Relaxed structures from a DFT study of CHCCCHCHC adsorbed on Rh(211)

They can include metastable forms and reference structures, such as a clean host or a free molecule. Learned potentials proposed many of the starting structures, and made any amorphous part.

A slab (C6H3Rh72), relaxed in rev-vdW-DF2 with the first 36 atoms held:
81
Lattice="10.4379 0 0 -2.0876 10.227 0 0 0 25" pbc="T T F"
Rh 9.394 0.852 6
Rh 7.307 2.557 6
Rh 5.219 4.261 6
Rh 3.131 5.966 6
Rh 1.044 7.67 6
Rh -1.044 9.375 6
Rh 3.479 0 6.778
Rh 1.392 1.704 6.778
Rh -0.696 3.409 6.778
Rh 7.654 5.114 6.778
Rh 5.567 6.818 6.778
Rh 3.479 8.523 6.778
Rh 5.915 0.852 7.556
Rh 3.827 2.557 7.556
Rh 1.74 4.261 7.556
Rh -0.348 5.966 7.556
Rh 8.002 7.67 7.556
Rh 5.915 9.375 7.556
Rh 0 0 8.334
Rh 8.35 1.704 8.334
Rh 6.263 3.409 8.334
Rh 4.175 5.114 8.334
Rh 2.088 6.818 8.334
Rh 0 8.523 8.334
Rh 2.436 0.852 9.112
Rh 0.348 2.557 9.112
Rh 8.698 4.261 9.112
Rh 6.611 5.966 9.112
Rh 4.523 7.67 9.112
Rh 2.436 9.375 9.112
Rh 6.959 0 9.89
Rh 4.871 1.704 9.89
Rh 2.783 3.409 9.89
Rh 0.696 5.114 9.89
Rh -1.392 6.818 9.89
Rh 6.959 8.523 9.89
Rh 9.381 0.841 10.649
Rh 7.31 2.541 10.639
Rh 5.211 4.25 10.638
Rh 1.035 7.665 10.649
Rh 3.123 5.952 10.657
Rh -1.056 9.366 10.652
Rh 1.358 1.688 11.405
Rh 9.714 3.396 11.444
Rh 7.652 5.091 11.411
Rh 5.558 6.785 11.42
Rh 3.461 8.508 11.397
Rh 1.372 10.211 11.394
Rh 5.905 0.851 12.17
Rh 3.81 2.555 12.174
Rh 1.728 4.255 12.178
Rh -0.345 5.961 12.187
Rh 7.995 7.659 12.188
Rh 5.909 9.375 12.173
Rh 0.004 0.004 13.035
Rh 8.343 1.69 13.035
Rh 6.222 3.39 12.987
Rh 4.144 5.136 13.016
Rh 2.07 6.814 13.024
Rh 0.008 8.53 13.017
Rh 2.424 0.838 13.694
Rh 0.342 2.527 13.7
Rh 4.492 7.686 13.696
Rh 2.413 9.361 13.701
Rh 6.588 6.045 13.817
Rh 8.616 4.201 13.889
Rh 6.889 8.586 14.425
Rh 4.818 10.199 14.415
Rh 4.844 1.643 14.478
Rh 2.82 3.395 14.487
Rh 0.78 5.081 14.506
Rh -1.395 6.963 14.496
C 5.771 3.939 14.859
C 6.997 4.557 15.214
C -0.921 5.203 15.382
C 4.598 3.461 15.484
C 7.325 5.442 16.285
C 8.696 5.787 16.404
H 4.507 3.506 16.583
H 6.57 5.777 17.004
H 9.098 6.318 17.27

A slab (C6H3Rh72), relaxed in rev-vdW-DF2 with the first 36 atoms held:
81
Lattice="10.4379 0 0 -2.0876 10.227 0 0 0 25" pbc="T T F"
Rh 9.394 0.852 6
Rh 7.307 2.557 6
Rh 5.219 4.261 6
Rh 3.131 5.966 6
Rh 1.044 7.67 6
Rh -1.044 9.375 6
Rh 3.479 0 6.778
Rh 1.392 1.704 6.778
Rh -0.696 3.409 6.778
Rh 7.654 5.114 6.778
Rh 5.567 6.818 6.778
Rh 3.479 8.523 6.778
Rh 5.915 0.852 7.556
Rh 3.827 2.557 7.556
Rh 1.74 4.261 7.556
Rh -0.348 5.966 7.556
Rh 8.002 7.67 7.556
Rh 5.915 9.375 7.556
Rh 0 0 8.334
Rh 8.35 1.704 8.334
Rh 6.263 3.409 8.334
Rh 4.175 5.114 8.334
Rh 2.088 6.818 8.334
Rh 0 8.523 8.334
Rh 2.436 0.852 9.112
Rh 0.348 2.557 9.112
Rh 8.698 4.261 9.112
Rh 6.611 5.966 9.112
Rh 4.523 7.67 9.112
Rh 2.436 9.375 9.112
Rh 6.959 0 9.89
Rh 4.871 1.704 9.89
Rh 2.783 3.409 9.89
Rh 0.696 5.114 9.89
Rh -1.392 6.818 9.89
Rh 6.959 8.523 9.89
Rh 9.379 0.844 10.632
Rh 7.305 2.562 10.633
Rh 5.206 4.254 10.649
Rh 3.113 5.954 10.663
Rh 1.035 7.655 10.668
Rh -1.048 9.357 10.654
Rh 1.375 1.667 11.414
Rh 9.73 3.384 11.405
Rh 7.635 5.093 11.402
Rh 5.543 6.788 11.402
Rh 3.46 8.493 11.395
Rh 1.376 10.205 11.405
Rh 5.924 0.886 12.153
Rh 3.79 2.523 12.193
Rh 1.74 4.261 12.176
Rh -0.359 5.953 12.183
Rh 8.001 7.647 12.16
Rh 5.905 9.368 12.165
Rh 8.345 1.705 13.014
Rh 6.251 3.417 13.03
Rh 4.156 5.114 13.035
Rh 8.339 10.226 13.004
Rh 2.058 6.807 13.197
Rh -0.008 8.537 13.184
Rh 0.319 2.533 13.706
Rh 8.645 4.206 13.683
Rh 6.584 5.94 13.706
Rh 4.533 7.639 13.689
Rh 2.593 9.431 13.737
Rh 2.418 0.909 13.959
Rh 4.903 1.748 14.418
Rh 2.743 3.437 14.43
Rh 6.948 8.493 14.431
Rh 4.915 10.206 14.416
Rh 0.598 4.985 14.462
Rh 8.972 6.782 14.541
C -1.55 9.064 14.608
C 1.042 7.551 14.852
C 1.237 8.928 15.025
C -0.912 9.989 15.537
C 0.306 6.593 15.598
C 0.491 9.937 15.765
H 0.541 0.385 16.177
H 3.038 0.222 16.614
H 0.291 6.584 16.698

A slab (C6H3Rh72), relaxed in rev-vdW-DF2 with the first 36 atoms held:
81
Lattice="10.4379 0 0 -2.0876 10.227 0 0 0 25" pbc="T T F"
Rh 9.394 0.852 6
Rh 7.307 2.557 6
Rh 5.219 4.261 6
Rh 3.131 5.966 6
Rh 1.044 7.67 6
Rh -1.044 9.375 6
Rh 3.479 0 6.778
Rh 1.392 1.704 6.778
Rh -0.696 3.409 6.778
Rh 7.654 5.114 6.778
Rh 5.567 6.818 6.778
Rh 3.479 8.523 6.778
Rh 5.915 0.852 7.556
Rh 3.827 2.557 7.556
Rh 1.74 4.261 7.556
Rh -0.348 5.966 7.556
Rh 8.002 7.67 7.556
Rh 5.915 9.375 7.556
Rh 0 0 8.334
Rh 8.35 1.704 8.334
Rh 6.263 3.409 8.334
Rh 4.175 5.114 8.334
Rh 2.088 6.818 8.334
Rh 0 8.523 8.334
Rh 2.436 0.852 9.112
Rh 0.348 2.557 9.112
Rh 8.698 4.261 9.112
Rh 6.611 5.966 9.112
Rh 4.523 7.67 9.112
Rh 2.436 9.375 9.112
Rh 6.959 0 9.89
Rh 4.871 1.704 9.89
Rh 2.783 3.409 9.89
Rh 0.696 5.114 9.89
Rh -1.392 6.818 9.89
Rh 6.959 8.523 9.89
Rh 9.384 0.843 10.638
Rh 7.29 2.557 10.639
Rh 5.21 4.246 10.649
Rh 1.041 7.661 10.649
Rh 3.125 5.952 10.652
Rh -1.056 9.364 10.657
Rh 1.361 1.689 11.42
Rh 9.721 3.402 11.411
Rh 7.647 5.083 11.444
Rh 5.558 6.782 11.405
Rh 3.468 8.5 11.394
Rh 1.381 10.206 11.397
Rh 5.916 0.842 12.17
Rh 3.829 2.552 12.174
Rh 1.73 4.252 12.188
Rh -0.353 5.967 12.187
Rh 7.999 7.657 12.178
Rh 5.917 9.357 12.174
Rh 8.34 1.661 12.987
Rh 6.25 3.399 13.035
Rh 4.178 5.118 13.035
Rh 2.093 6.827 13.017
Rh 0 8.505 13.024
Rh -2.059 10.201 13.016
Rh 2.458 0.825 13.696
Rh 6.583 5.954 13.7
Rh 4.511 7.656 13.694
Rh 2.427 9.35 13.701
Rh 0.43 2.551 13.818
Rh 8.656 4.169 13.889
Rh 4.855 1.647 14.415
Rh 2.859 3.354 14.425
Rh 0.839 5.14 14.496
Rh 8.998 6.894 14.506
Rh 6.938 8.555 14.486
Rh 4.817 10.189 14.479
C 8.969 1.328 14.859
C 9.329 2.653 15.214
C -0.979 5.252 15.382
C 8.735 0.084 15.483
C -0.307 3.151 16.284
C -0.243 4.563 16.404
H 8.798 0.003 16.583
H 0.172 2.479 17.003
H 0.198 5.063 17.269
